Relaxed structures from a DFT study of S at the coincidence interface of Ir(111) with bcc Ta(110)

They can include metastable forms and reference structures, such as a clean host or a free molecule. Learned potentials proposed many of the starting structures, and made any amorphous part.

A periodic cell (Ir72STa40), relaxed in r2SCAN with the first 22 atoms held:
113
Lattice="-4.078 7.0634 0 -6.7967 -7.0634 0 -0.947 -0.6161 22.7645" pbc="T T T"
Ta -8.378 -6.227 19.543
Ta -6.576 -2.019 19.515
Ta -7.019 0.836 19.543
Ta -5.216 5.044 19.515
Ta -5.884 -4.932 19.557
Ta -8.95 -3.5 19.553
Ta -9.434 -0.747 19.55
Ta -3.997 -0.747 19.55
Ta -4.524 2.131 19.557
Ta -7.591 3.563 19.553
Ir -7.077 -4.745 21.827
Ir -8.327 -2.372 21.829
Ir -5.56 -2.445 21.777
Ir -2.89 -2.372 21.829
Ir -2.92 2.25 21.818
Ir -8.357 2.25 21.818
Ir -5.717 2.318 21.827
Ir -4.201 4.618 21.777
Ir -7.022 -0.145 21.869
Ir -1.585 -0.145 21.869
Ir -9.772 0.006 21.919
Ir -4.335 0.006 21.919
Ir -7.439 -4.966 1.329
Ir -8.764 -2.611 1.324
Ir -6.058 -2.579 1.299
Ir -3.326 -2.611 1.328
Ir -10.143 -0.255 1.323
Ir -4.703 -0.255 1.33
Ir -7.457 -0.215 1.34
Ir -2.018 -0.217 1.345
Ir -6.077 2.099 1.331
Ir -8.812 2.151 1.343
Ir -3.375 2.152 1.349
Ir -4.699 4.485 1.305
Ir -6.08 -5.735 3.531
Ir -7.427 -3.378 3.529
Ir -4.715 -3.364 3.529
Ir -8.796 -1.029 3.519
Ir -6.084 -1.025 3.524
Ir -3.358 -1.028 3.533
Ir -7.446 1.333 3.534
Ir -4.719 1.328 3.534
Ir -2.001 1.336 3.534
Ir -6.063 3.686 3.532
Ir -3.35 3.701 3.538
Ir -4.715 6.044 3.531
Ir -8.793 -4.161 5.746
Ir -6.075 -4.167 5.733
Ir -10.16 -1.805 5.748
Ir -7.443 -1.809 5.741
Ir -4.723 -1.803 5.72
Ir -1.993 -1.809 5.738
Ir -8.808 0.533 5.729
Ir -6.092 0.549 5.731
Ir -3.359 0.535 5.739
Ir -7.432 2.902 5.732
Ir -4.707 2.896 5.734
Ir -0.655 0.549 5.75
Ir -6.075 -2.604 7.903
Ir -3.383 -2.558 7.909
Ir -10.183 -0.218 7.949
Ir -4.755 -0.233 7.926
Ir -8.781 2.078 7.922
Ir -6.072 2.118 7.919
Ir -3.329 2.083 7.936
Ir -4.699 4.448 7.938
Ir -7.431 -4.926 7.963
Ir -8.817 -2.583 7.974
Ir -7.469 -0.252 7.953
Ir -2.007 -0.251 7.972
Ir -4.706 -3.415 10.04
Ir -6.101 3.716 10.065
Ir -7.426 -3.303 10.199
Ir -8.901 -1.006 10.246
Ir -6.121 -1.039 10.18
Ir -3.431 -1.012 10.219
Ir -7.379 1.299 10.205
Ir -4.708 1.327 10.193
Ir -1.924 1.294 10.228
Ir -3.371 3.6 10.186
Ir -6.086 -5.697 10.255
Ir -4.766 5.967 10.26
Ta -5.461 -2.567 12.383
Ta -5.539 2.694 12.39
Ta -7.518 -4.283 12.539
Ta -2.364 -1.402 12.495
Ta -10.915 0.093 12.529
Ta -5.488 0.063 12.522
Ta -3.041 1.411 12.531
Ta -8.56 1.528 12.473
Ta -7.948 -1.299 12.569
Ta -3.495 4.438 12.556
S -7.536 3.615 12.782
Ta -5.954 -4.87 14.909
Ta -8.908 -3.472 14.919
Ta -6.507 -2.031 14.944
Ta -4.009 -0.657 14.905
Ta -9.454 -0.619 14.926
Ta -1.56 0.747 14.915
Ta -6.996 0.774 14.91
Ta -4.496 2.137 14.946
Ta -5.055 4.985 14.92
Ta -7.542 3.585 15.073
Ta -7.41 -4.185 17.214
Ta -5.025 -2.756 17.25
Ta -2.537 -1.364 17.206
Ta -7.984 -1.344 17.213
Ta -5.511 0.049 17.238
Ta -10.951 0.051 17.231
Ta -8.512 1.48 17.217
Ta -3.061 1.459 17.218
Ta -3.629 4.288 17.205
Ta -6.016 2.853 17.267

A periodic cell (Ir71STa40), relaxed in r2SCAN with the first 22 atoms held:
112
Lattice="-4.078 7.0634 0 -6.7967 -7.0634 0 -0.947 -0.6161 22.7645" pbc="T T T"
Ta -8.378 -6.227 19.543
Ta -6.576 -2.019 19.515
Ta -7.019 0.836 19.543
Ta -5.216 5.044 19.515
Ta -5.884 -4.932 19.557
Ta -8.95 -3.5 19.553
Ta -9.434 -0.747 19.55
Ta -3.997 -0.747 19.55
Ta -4.524 2.131 19.557
Ta -7.591 3.563 19.553
Ir -7.077 -4.745 21.827
Ir -8.327 -2.372 21.829
Ir -5.56 -2.445 21.777
Ir -2.89 -2.372 21.829
Ir -2.92 2.25 21.818
Ir -8.357 2.25 21.818
Ir -5.717 2.318 21.827
Ir -4.201 4.618 21.777
Ir -7.022 -0.145 21.869
Ir -1.585 -0.145 21.869
Ir -9.772 0.006 21.919
Ir -4.335 0.006 21.919
Ir -7.422 -4.968 1.343
Ir -8.748 -2.613 1.337
Ir -6.043 -2.581 1.311
Ir -3.309 -2.612 1.337
Ir -10.128 -0.256 1.337
Ir -4.689 -0.256 1.34
Ir -6.061 2.097 1.34
Ir -4.682 4.483 1.313
Ir -7.442 -0.219 1.353
Ir -2.006 -0.218 1.357
Ir -8.794 2.149 1.357
Ir -3.357 2.149 1.357
Ir -6.05 -5.737 3.546
Ir -7.393 -3.38 3.547
Ir -8.767 -1.032 3.55
Ir -6.051 -1.027 3.545
Ir -6.036 3.683 3.549
Ir -4.69 6.038 3.548
Ir -4.682 -3.367 3.553
Ir -3.327 -1.033 3.551
Ir -7.415 1.332 3.553
Ir -4.697 1.324 3.553
Ir -1.971 1.335 3.563
Ir -3.326 3.695 3.551
Ir -7.411 -6.522 5.772
Ir -8.756 -4.167 5.756
Ir -6.032 -4.177 5.766
Ir -10.112 -1.809 5.765
Ir -7.392 -1.815 5.763
Ir -4.677 -1.807 5.763
Ir -1.952 -1.815 5.774
Ir -8.76 0.524 5.762
Ir -6.046 0.545 5.758
Ir -3.322 0.528 5.761
Ir -7.395 2.896 5.766
Ir -4.676 2.891 5.761
Ir -7.398 -4.926 7.971
Ir -8.755 -2.587 7.98
Ir -6.012 -2.615 7.957
Ir -3.316 -2.588 7.973
Ir -7.397 -0.259 7.993
Ir -1.973 -0.26 8.007
Ir -10.118 -0.244 7.958
Ir -4.705 -0.225 7.968
Ir -8.729 2.058 7.963
Ir -6.038 2.125 7.983
Ir -3.299 2.074 7.959
Ir -4.618 4.432 7.965
Ir -6.069 -5.629 10.23
Ir -4.617 -3.445 10.168
Ir -7.376 -3.261 10.174
Ir -6.045 -1.075 10.194
Ir -3.253 3.601 10.197
Ir -6.023 3.733 10.209
Ir -4.768 5.95 10.22
Ir -3.415 -1 10.284
Ir -7.331 1.257 10.313
Ir -1.909 1.311 10.286
Ir -4.7 1.355 10.275
S -9.461 -0.591 10.86
Ta -7.951 -1.393 12.435
Ta -7.528 -4.213 12.519
Ta -5.093 -2.68 12.515
Ta -5.604 0.072 12.521
Ta -3.189 1.483 12.537
Ta -6.975 -6.944 12.627
Ta -2.499 -1.413 12.575
Ta -8.617 1.554 12.562
Ta -6.131 2.8 12.554
Ta -3.763 4.343 12.557
Ta -5.986 -4.873 14.893
Ta -8.982 -3.466 14.871
Ta -6.533 -2.058 14.868
Ta -4.072 -0.652 14.896
Ta -9.485 -0.645 14.901
Ta -7.072 0.775 14.901
Ta -1.649 0.779 14.912
Ta -4.613 2.168 14.895
Ta -7.622 3.596 14.864
Ta -5.155 4.999 14.91
Ta -7.443 -4.185 17.193
Ta -5.026 -2.772 17.174
Ta -8.003 -1.351 17.187
Ta -2.569 -1.358 17.196
Ta -5.544 0.047 17.217
Ta -10.978 0.055 17.227
Ta -8.541 1.473 17.198
Ta -3.106 1.464 17.204
Ta -6.078 2.874 17.2
Ta -3.659 4.296 17.187

A periodic cell (Ir72STa40), relaxed in r2SCAN with the first 22 atoms held:
113
Lattice="-4.078 7.0634 0 -6.7967 -7.0634 0 -0.947 -0.6161 22.7645" pbc="T T T"
Ta -8.378 -6.227 19.543
Ta -6.576 -2.019 19.515
Ta -7.019 0.836 19.543
Ta -5.216 5.044 19.515
Ta -5.884 -4.932 19.557
Ta -8.95 -3.5 19.553
Ta -9.434 -0.747 19.55
Ta -3.997 -0.747 19.55
Ta -4.524 2.131 19.557
Ta -7.591 3.563 19.553
Ir -7.077 -4.745 21.827
Ir -8.327 -2.372 21.829
Ir -5.56 -2.445 21.777
Ir -2.89 -2.372 21.829
Ir -2.92 2.25 21.818
Ir -8.357 2.25 21.818
Ir -5.717 2.318 21.827
Ir -4.201 4.618 21.777
Ir -7.022 -0.145 21.869
Ir -1.585 -0.145 21.869
Ir -9.772 0.006 21.919
Ir -4.335 0.006 21.919
Ir -7.42 -4.965 1.329
Ir -8.748 -2.609 1.327
Ir -6.043 -2.578 1.305
Ir -3.312 -2.611 1.324
Ir -10.128 -0.256 1.329
Ir -4.692 -0.255 1.328
Ir -7.441 -0.216 1.347
Ir -2.006 -0.218 1.342
Ir -6.064 2.099 1.329
Ir -8.796 2.153 1.349
Ir -3.359 2.154 1.343
Ir -4.685 4.486 1.301
Ir -6.055 -5.736 3.531
Ir -7.397 -3.38 3.531
Ir -4.684 -3.363 3.535
Ir -8.769 -1.03 3.534
Ir -6.051 -1.02 3.536
Ir -3.331 -1.027 3.532
Ir -7.414 1.338 3.536
Ir -4.691 1.333 3.526
Ir -1.983 1.334 3.525
Ir -6.039 3.686 3.531
Ir -3.328 3.698 3.535
Ir -4.696 6.042 3.532
Ir -7.411 -6.519 5.738
Ir -8.757 -4.161 5.736
Ir -6.034 -4.169 5.737
Ir -10.12 -1.804 5.737
Ir -7.391 -1.813 5.739
Ir -4.677 -1.805 5.743
Ir -1.962 -1.809 5.749
Ir -8.761 0.532 5.736
Ir -6.053 0.55 5.743
Ir -3.324 0.536 5.734
Ir -7.403 2.904 5.745
Ir -4.686 2.899 5.732
Ir -7.403 -4.94 7.93
Ir -8.756 -2.594 7.928
Ir -5.994 -2.624 7.934
Ir -10.147 -0.223 7.939
Ir -4.692 -0.211 7.933
Ir -8.738 2.08 7.937
Ir -3.319 2.091 7.918
Ir -4.649 4.443 7.932
Ir -3.317 -2.585 7.97
Ir -7.392 -0.247 7.951
Ir -1.984 -0.247 7.97
Ir -6.036 2.138 7.954
Ir -7.376 -3.323 10.127
Ir -8.768 -1.035 10.089
Ir -6.057 -5.725 10.194
Ir -4.621 -3.473 10.158
Ir -6.045 -1.075 10.184
Ir -3.403 -0.995 10.25
Ir -1.899 1.307 10.241
Ir -4.699 1.358 10.22
Ir -3.263 3.611 10.164
Ir -5.997 3.769 10.215
Ir -4.691 6.017 10.17
Ir -7.34 1.291 10.271
Ta -7.507 -1.594 12.423
Ta -7.426 -6.791 12.463
Ta -7.485 -4.201 12.531
Ta -4.961 -2.739 12.543
Ta -5.44 0.066 12.521
Ta -8.655 1.53 12.493
Ta -3.221 1.554 12.509
Ta -6.147 2.746 12.528
Ta -3.838 4.362 12.496
Ta -2.574 -1.494 12.566
S -9.487 -0.661 12.685
Ta -5.996 -4.894 14.919
Ta -8.979 -3.463 14.885
Ta -4.057 -0.668 14.93
Ta -7.033 0.738 14.901
Ta -4.624 2.178 14.905
Ta -7.605 3.541 14.908
Ta -5.191 5.001 14.929
Ta -6.463 -2.098 14.954
Ta -9.518 -0.647 15.029
Ta -1.707 0.804 14.971
Ta -7.447 -4.19 17.218
Ta -5.013 -2.789 17.208
Ta -7.985 -1.368 17.238
Ta -2.571 -1.357 17.213
Ta -5.543 0.035 17.235
Ta -8.536 1.454 17.212
Ta -3.12 1.474 17.221
Ta -6.078 2.863 17.209
Ta -3.664 4.3 17.199
Ta -11 0.061 17.277

A periodic cell (Ir71STa40), relaxed in r2SCAN with the first 22 atoms held:
112
Lattice="-4.078 7.0634 0 -6.7967 -7.0634 0 -0.947 -0.6161 22.7645" pbc="T T T"
Ta -8.378 -6.227 19.543
Ta -6.576 -2.019 19.515
Ta -7.019 0.836 19.543
Ta -5.216 5.044 19.515
Ta -5.884 -4.932 19.557
Ta -8.95 -3.5 19.553
Ta -9.434 -0.747 19.55
Ta -3.997 -0.747 19.55
Ta -4.524 2.131 19.557
Ta -7.591 3.563 19.553
Ir -7.077 -4.745 21.827
Ir -8.327 -2.372 21.829
Ir -5.56 -2.445 21.777
Ir -2.89 -2.372 21.829
Ir -2.92 2.25 21.818
Ir -8.357 2.25 21.818
Ir -5.717 2.318 21.827
Ir -4.201 4.618 21.777
Ir -7.022 -0.145 21.869
Ir -1.585 -0.145 21.869
Ir -9.772 0.006 21.919
Ir -4.335 0.006 21.919
Ir -7.438 -4.959 1.344
Ir -8.764 -2.606 1.335
Ir -6.058 -2.574 1.316
Ir -3.329 -2.603 1.345
Ir -10.143 -0.25 1.338
Ir -4.706 -0.249 1.34
Ir -6.078 2.103 1.346
Ir -4.701 4.49 1.314
Ir -7.455 -0.213 1.357
Ir -2.023 -0.213 1.357
Ir -8.812 2.155 1.359
Ir -3.375 2.154 1.36
Ir -7.426 -3.371 3.549
Ir -8.798 -1.019 3.546
Ir -4.72 1.336 3.549
Ir -4.72 6.052 3.547
Ir -6.081 -5.726 3.553
Ir -4.715 -3.357 3.558
Ir -6.086 -1.014 3.562
Ir -3.356 -1.015 3.569
Ir -7.442 1.346 3.552
Ir -2.005 1.345 3.557
Ir -6.062 3.694 3.558
Ir -3.354 3.706 3.552
Ir -6.077 -4.16 5.769
Ir -8.794 -4.146 5.773
Ir -10.161 -1.792 5.76
Ir -7.437 -1.795 5.764
Ir -4.723 -1.785 5.767
Ir -2.006 -1.792 5.759
Ir -8.799 0.544 5.763
Ir -6.087 0.565 5.768
Ir -3.366 0.561 5.785
Ir -0.655 0.561 5.777
Ir -7.438 2.913 5.767
Ir -4.713 2.91 5.765
Ir -4.72 4.474 7.944
Ir -7.452 -4.924 7.997
Ir -6.061 -2.602 7.961
Ir -3.384 -2.569 7.974
Ir -8.801 -2.547 7.955
Ir -2.016 -0.252 8.014
Ir -10.189 -0.225 7.98
Ir -7.445 -0.237 8.005
Ir -4.744 -0.205 7.988
Ir -8.779 2.09 7.957
Ir -6.067 2.16 7.982
Ir -3.353 2.159 7.982
Ir -6.053 -5.718 10.243
Ir -4.703 -3.456 10.174
Ir -7.475 -3.288 10.201
Ir -6.109 3.772 10.209
Ir -4.673 5.912 10.188
Ir -6.139 -1.094 10.259
Ir -3.463 -1.05 10.27
Ir -8.851 -0.952 10.288
Ir -7.336 1.307 10.28
Ir -4.717 1.397 10.28
Ir -1.817 1.119 10.428
S -3.039 2.997 10.442
Ta -3.636 4.324 12.368
Ta -7.374 -4.301 12.548
Ta -4.977 -2.692 12.546
Ta -2.4 -1.429 12.533
Ta -10.891 0.012 12.511
Ta -5.506 0.051 12.534
Ta -8.551 1.483 12.532
Ta -6.063 2.782 12.549
Ta -7.865 -1.445 12.556
Ta -3.118 1.435 12.622
Ta -8.931 -3.496 14.827
Ta -5.912 -4.919 14.893
Ta -6.464 -2.099 14.892
Ta -9.44 -0.681 14.884
Ta -3.998 -0.672 14.898
Ta -7.023 0.743 14.892
Ta -1.559 0.733 14.906
Ta -4.57 2.146 14.909
Ta -7.555 3.57 14.87
Ta -5.08 4.963 14.861
Ta -7.416 -4.205 17.19
Ta -4.992 -2.78 17.183
Ta -7.981 -1.372 17.181
Ta -2.532 -1.368 17.185
Ta -10.949 0.033 17.218
Ta -5.516 0.034 17.225
Ta -8.514 1.459 17.196
Ta -3.073 1.454 17.201
Ta -6.053 2.862 17.197
Ta -3.633 4.276 17.173

A periodic cell (Ir72STa40), relaxed in r2SCAN with the first 22 atoms held:
113
Lattice="-4.078 7.0634 0 -6.7967 -7.0634 0 -0.947 -0.6161 22.7645" pbc="T T T"
Ta -8.378 -6.227 19.543
Ta -6.576 -2.019 19.515
Ta -7.019 0.836 19.543
Ta -5.216 5.044 19.515
Ta -5.884 -4.932 19.557
Ta -8.95 -3.5 19.553
Ta -9.434 -0.747 19.55
Ta -3.997 -0.747 19.55
Ta -4.524 2.131 19.557
Ta -7.591 3.563 19.553
Ir -7.077 -4.745 21.827
Ir -8.327 -2.372 21.829
Ir -5.56 -2.445 21.777
Ir -2.89 -2.372 21.829
Ir -2.92 2.25 21.818
Ir -8.357 2.25 21.818
Ir -5.717 2.318 21.827
Ir -4.201 4.618 21.777
Ir -7.022 -0.145 21.869
Ir -1.585 -0.145 21.869
Ir -9.772 0.006 21.919
Ir -4.335 0.006 21.919
Ir -7.442 -4.967 1.33
Ir -8.769 -2.613 1.324
Ir -6.063 -2.579 1.306
Ir -3.331 -2.613 1.331
Ir -10.146 -0.256 1.329
Ir -4.709 -0.256 1.332
Ir -7.46 -0.219 1.346
Ir -2.024 -0.22 1.345
Ir -6.083 2.097 1.335
Ir -8.817 2.15 1.349
Ir -3.38 2.15 1.349
Ir -4.705 4.482 1.305
Ir -6.089 -5.738 3.533
Ir -7.433 -3.382 3.53
Ir -4.722 -3.367 3.54
Ir -8.803 -1.034 3.532
Ir -6.087 -1.026 3.538
Ir -3.364 -1.031 3.538
Ir -7.451 1.331 3.539
Ir -4.727 1.327 3.537
Ir -2.013 1.333 3.537
Ir -6.071 3.683 3.536
Ir -3.36 3.697 3.535
Ir -4.728 6.04 3.535
Ir -6.086 -4.165 5.742
Ir -7.452 -1.811 5.75
Ir -4.731 -1.806 5.744
Ir -2.009 -1.815 5.745
Ir -8.814 0.527 5.739
Ir -6.1 0.543 5.747
Ir -3.373 0.529 5.743
Ir -0.663 0.544 5.742
Ir -7.447 2.898 5.742
Ir -4.729 2.89 5.747
Ir -2.013 2.901 5.744
Ir -3.376 5.251 5.744
Ir -7.459 -4.938 7.944
Ir -6.082 -2.608 7.941
Ir -3.389 -2.584 7.949
Ir -10.203 -0.233 7.946
Ir -4.755 -0.223 7.946
Ir -8.811 2.075 7.919
Ir -3.357 2.073 7.937
Ir -4.724 4.44 7.944
Ir -8.836 -2.593 7.95
Ir -7.473 -0.253 7.968
Ir -2.03 -0.26 7.981
Ir -6.096 2.125 7.955
Ir -4.726 -3.453 10.11
Ir -6.131 -5.719 10.182
Ir -7.467 -3.296 10.178
Ir -6.117 -1.082 10.184
Ir -8.897 -1.046 10.236
Ir -7.43 1.315 10.174
Ir -4.723 1.35 10.208
Ir -3.36 3.602 10.164
Ir -6.106 3.757 10.185
Ir -4.757 5.979 10.229
Ir -3.454 -1.034 10.25
Ir -1.942 1.288 10.261
Ta -6.939 -6.948 12.53
Ta -7.465 -4.204 12.544
Ta -4.955 -2.69 12.522
Ta -7.811 -1.442 12.522
Ta -2.338 -1.43 12.533
Ta -4.925 -0.121 12.47
S -7 0.734 12.51
Ta -3.028 1.641 12.539
Ta -8.95 1.788 12.463
Ta -5.912 2.812 12.517
Ta -3.587 4.455 12.525
Ta -8.897 -3.414 14.903
Ta -6.418 -2.034 14.918
Ta -9.442 -0.601 14.903
Ta -1.561 0.797 14.929
Ta -4.51 2.181 14.922
Ta -7.518 3.588 14.882
Ta -5.061 5.006 14.913
Ta -5.956 -4.84 14.978
Ta -3.909 -0.675 14.98
Ta -6.979 0.78 14.962
Ta -7.407 -4.165 17.226
Ta -4.975 -2.761 17.206
Ta -2.51 -1.358 17.214
Ta -7.965 -1.326 17.197
Ta -10.936 0.07 17.238
Ta -8.506 1.481 17.234
Ta -3.059 1.476 17.219
Ta -6.037 2.869 17.209
Ta -3.621 4.309 17.195
Ta -5.493 0.056 17.259

A periodic cell (Ir71STa40), relaxed in r2SCAN with the first 22 atoms held:
112
Lattice="-4.078 7.0634 0 -6.7967 -7.0634 0 -0.947 -0.6161 22.7645" pbc="T T T"
Ta -8.378 -6.227 19.543
Ta -6.576 -2.019 19.515
Ta -7.019 0.836 19.543
Ta -5.216 5.044 19.515
Ta -5.884 -4.932 19.557
Ta -8.95 -3.5 19.553
Ta -9.434 -0.747 19.55
Ta -3.997 -0.747 19.55
Ta -4.524 2.131 19.557
Ta -7.591 3.563 19.553
Ir -7.077 -4.745 21.827
Ir -8.327 -2.372 21.829
Ir -5.56 -2.445 21.777
Ir -2.89 -2.372 21.829
Ir -2.92 2.25 21.818
Ir -8.357 2.25 21.818
Ir -5.717 2.318 21.827
Ir -4.201 4.618 21.777
Ir -7.022 -0.145 21.869
Ir -1.585 -0.145 21.869
Ir -9.772 0.006 21.919
Ir -4.335 0.006 21.919
Ir -7.452 -4.962 1.341
Ir -8.778 -2.609 1.335
Ir -6.072 -2.578 1.313
Ir -3.343 -2.609 1.337
Ir -10.156 -0.251 1.339
Ir -4.719 -0.249 1.341
Ir -6.095 2.102 1.34
Ir -4.717 4.485 1.315
Ir -4.749 -4.91 1.359
Ir -7.472 -0.214 1.354
Ir -2.032 -0.216 1.355
Ir -3.389 2.153 1.358
Ir -6.106 -5.733 3.549
Ir -7.452 -3.374 3.546
Ir -6.104 -1.02 3.549
Ir -3.382 -1.029 3.543
Ir -4.746 1.329 3.542
Ir -4.741 6.047 3.548
Ir -4.745 -3.363 3.556
Ir -8.818 -1.025 3.55
Ir -7.467 1.334 3.554
Ir -2.031 1.338 3.556
Ir -6.086 3.695 3.561
Ir -3.376 3.705 3.551
Ir -4.747 2.894 5.745
Ir -6.103 -4.158 5.762
Ir -7.472 -1.806 5.766
Ir -4.755 -1.799 5.767
Ir -2.036 -1.811 5.763
Ir -8.836 0.539 5.768
Ir -6.123 0.549 5.765
Ir -3.397 0.535 5.762
Ir -0.687 0.555 5.768
Ir -7.468 2.908 5.753
Ir -2.029 2.908 5.766
Ir -3.398 5.263 5.771
Ir -7.489 -4.926 7.966
Ir -8.865 -2.588 7.987
Ir -6.114 -2.6 7.969
Ir -3.427 -2.567 7.974
Ir -10.231 -0.212 7.974
Ir -7.501 -0.249 8.009
Ir -4.772 -0.201 7.978
Ir -2.058 -0.244 7.977
Ir -8.827 2.085 7.96
Ir -6.115 2.135 7.958
Ir -3.38 2.076 7.953
Ir -4.752 4.452 7.968
Ir -3.377 3.584 10.14
Ir -6.102 -5.613 10.234
Ir -4.761 -3.423 10.165
Ir -7.508 -3.243 10.223
Ir -4.793 1.353 10.209
Ir -6.154 3.727 10.177
Ir -4.816 5.898 10.226
Ir -8.943 -1.019 10.325
Ir -6.168 -1.046 10.271
Ir -3.528 -1.022 10.321
Ir -7.426 1.316 10.255
S -1.391 0.87 10.877
Ta -3.033 1.523 12.425
Ta -5.376 0.085 12.521
Ta -5.945 2.811 12.524
Ta -3.498 4.356 12.533
Ta -7.274 -4.207 12.567
Ta -4.891 -2.656 12.552
Ta -7.785 -1.367 12.568
Ta -2.346 -1.41 12.556
Ta -10.781 0.029 12.637
Ta -8.48 1.535 12.55
Ta -5.858 -4.88 14.907
Ta -8.841 -3.473 14.871
Ta -6.399 -2.054 14.901
Ta -9.365 -0.652 14.929
Ta -3.938 -0.645 14.9
Ta -6.946 0.782 14.894
Ta -1.525 0.771 14.906
Ta -4.487 2.174 14.869
Ta -7.482 3.596 14.856
Ta -5.031 4.99 14.893
Ta -7.383 -4.191 17.2
Ta -4.963 -2.769 17.186
Ta -2.507 -1.352 17.187
Ta -7.941 -1.347 17.199
Ta -10.924 0.05 17.233
Ta -5.482 0.058 17.22
Ta -8.482 1.476 17.205
Ta -3.048 1.469 17.195
Ta -6.017 2.876 17.187
Ta -3.6 4.289 17.182

A periodic cell (Ir71STa40), relaxed in r2SCAN with the first 22 atoms held:
112
Lattice="-4.078 7.0634 0 -6.7967 -7.0634 0 -0.947 -0.6161 22.7645" pbc="T T T"
Ta -8.378 -6.227 19.543
Ta -6.576 -2.019 19.515
Ta -7.019 0.836 19.543
Ta -5.216 5.044 19.515
Ta -5.884 -4.932 19.557
Ta -8.95 -3.5 19.553
Ta -9.434 -0.747 19.55
Ta -3.997 -0.747 19.55
Ta -4.524 2.131 19.557
Ta -7.591 3.563 19.553
Ir -7.077 -4.745 21.827
Ir -8.327 -2.372 21.829
Ir -5.56 -2.445 21.777
Ir -2.89 -2.372 21.829
Ir -2.92 2.25 21.818
Ir -8.357 2.25 21.818
Ir -5.717 2.318 21.827
Ir -4.201 4.618 21.777
Ir -7.022 -0.145 21.869
Ir -1.585 -0.145 21.869
Ir -9.772 0.006 21.919
Ir -4.335 0.006 21.919
Ir -7.434 -4.968 1.343
Ir -8.763 -2.613 1.334
Ir -6.066 -2.584 1.322
Ir -3.321 -2.618 1.338
Ir -10.139 -0.256 1.338
Ir -4.703 -0.258 1.334
Ir -6.074 2.094 1.341
Ir -4.696 4.482 1.31
Ir -7.454 -0.219 1.354
Ir -2.015 -0.219 1.353
Ir -8.81 2.147 1.36
Ir -3.372 2.149 1.358
Ir -7.412 -3.377 3.542
Ir -6.071 -1.017 3.55
Ir -3.352 -1.034 3.539
Ir -4.714 1.325 3.55
Ir -6.07 3.693 3.537
Ir -6.076 -5.739 3.553
Ir -4.71 -3.362 3.559
Ir -8.789 -1.032 3.551
Ir -7.437 1.332 3.551
Ir -2.001 1.329 3.55
Ir -3.349 3.696 3.551
Ir -4.713 6.041 3.551
Ir -4.735 2.927 5.734
Ir -7.435 -6.512 5.766
Ir -6.065 -4.164 5.76
Ir -8.77 -4.137 5.753
Ir -10.15 -1.82 5.782
Ir -7.427 -1.812 5.771
Ir -4.714 -1.805 5.767
Ir -1.988 -1.827 5.765
Ir -8.792 0.527 5.762
Ir -6.086 0.559 5.764
Ir -3.364 0.573 5.751
Ir -7.433 2.904 5.757
S -3.246 1.514 7.853
Ir -7.405 -4.936 7.986
Ir -8.782 -2.564 7.976
Ir -6.056 -2.644 7.967
Ir -3.355 -2.61 7.98
Ir -7.428 -0.255 8.009
Ir -1.95 -0.312 8.041
Ir -10.166 -0.244 7.98
Ir -4.77 -0.232 8.004
Ir -8.784 2.068 7.958
Ir -6.135 2.125 7.975
Ir -4.659 4.401 7.955
Ir -3.291 3.485 10.13
Ir -4.659 -3.483 10.185
Ir -7.436 -3.357 10.195
Ir -6.026 3.71 10.177
Ir -6.053 -5.736 10.262
Ir -6.092 -1.113 10.261
Ir -3.434 -1.054 10.286
Ir -8.862 -1.045 10.27
Ir -7.345 1.249 10.309
Ir -4.71 1.314 10.343
Ir -4.707 5.945 10.252
Ir -1.859 1.217 10.445
Ta -4.984 -2.652 12.536
Ta -10.938 0.094 12.541
Ta -5.527 0.102 12.548
Ta -8.561 1.528 12.546
Ta -6.058 2.828 12.548
Ta -3.623 4.399 12.458
Ta -7.401 -4.235 12.56
Ta -7.862 -1.397 12.557
Ta -2.413 -1.391 12.558
Ta -3.132 1.527 12.59
Ta -5.918 -4.879 14.903
Ta -8.926 -3.455 14.853
Ta -6.461 -2.056 14.895
Ta -9.442 -0.64 14.892
Ta -4.004 -0.633 14.898
Ta -7.025 0.784 14.907
Ta -1.575 0.779 14.914
Ta -4.574 2.194 14.907
Ta -7.557 3.61 14.866
Ta -5.094 5.01 14.891
Ta -7.414 -4.184 17.198
Ta -4.993 -2.762 17.184
Ta -7.978 -1.348 17.189
Ta -2.538 -1.346 17.189
Ta -10.952 0.053 17.225
Ta -5.517 0.054 17.229
Ta -8.513 1.476 17.202
Ta -3.077 1.476 17.201
Ta -6.055 2.882 17.199
Ta -3.633 4.299 17.183
